Relaxed structures: Ba3SrZr2S4Te4

In Ba3SrZr2S4Te4, every Ba atom was replaced by Ca or Pb. Each began in the structure of Ba3SrZr2S4Te4, and the atoms and the lattice relaxed within its symmetry.

Ba3SrZr2S4Te4 (Amm2), relaxed in PBEsol (GPAW):
{"group": "Amm2", "cell": {"a": 7.023, "b": 7.023, "c": 17.079}, "sites": [["Ba", "2a", 0, 0, 0.6302], ["Ba", "2b", 0.5, 0, 0.1291], ["Ba", "2b", 0.5, 0, 0.8694], ["S", "8f", 0.2484, 0.2486, 0.4992], ["Sr", "2a", 0, 0, 0.3724], ["Te", "2a", 0, 0, 0.1727], ["Te", "2a", 0, 0, 0.8312], ["Te", "2b", 0.5, 0, 0.3298], ["Te", "2b", 0.5, 0, 0.669], ["Zr", "2a", 0, 0, 0.0009], ["Zr", "2b", 0.5, 0, 0.4986]]}

SrPb3Zr2S4Te4 (Amm2), held on the lattice of Ba3SrZr2S4Te4, relaxed in PBEsol (GPAW):
{"group": "Amm2", "cell": {"a": 7.023, "b": 7.023, "c": 17.072}, "sites": [["Pb", "2a", 0, 0, 0.3523], ["Pb", "2b", 0.5, 0, 0.1222], ["Pb", "2b", 0.5, 0, 0.8531], ["S", "8f", 0.2509, 0.2491, 0.0075], ["Sr", "2a", 0, 0, 0.6204], ["Te", "2a", 0, 0, 0.1756], ["Te", "2a", 0, 0, 0.8325], ["Te", "2b", 0.5, 0, 0.3323], ["Te", "2b", 0.5, 0, 0.676], ["Zr", "2a", 0, 0, 0.0027], ["Zr", "2b", 0.5, 0, 0.503]]}
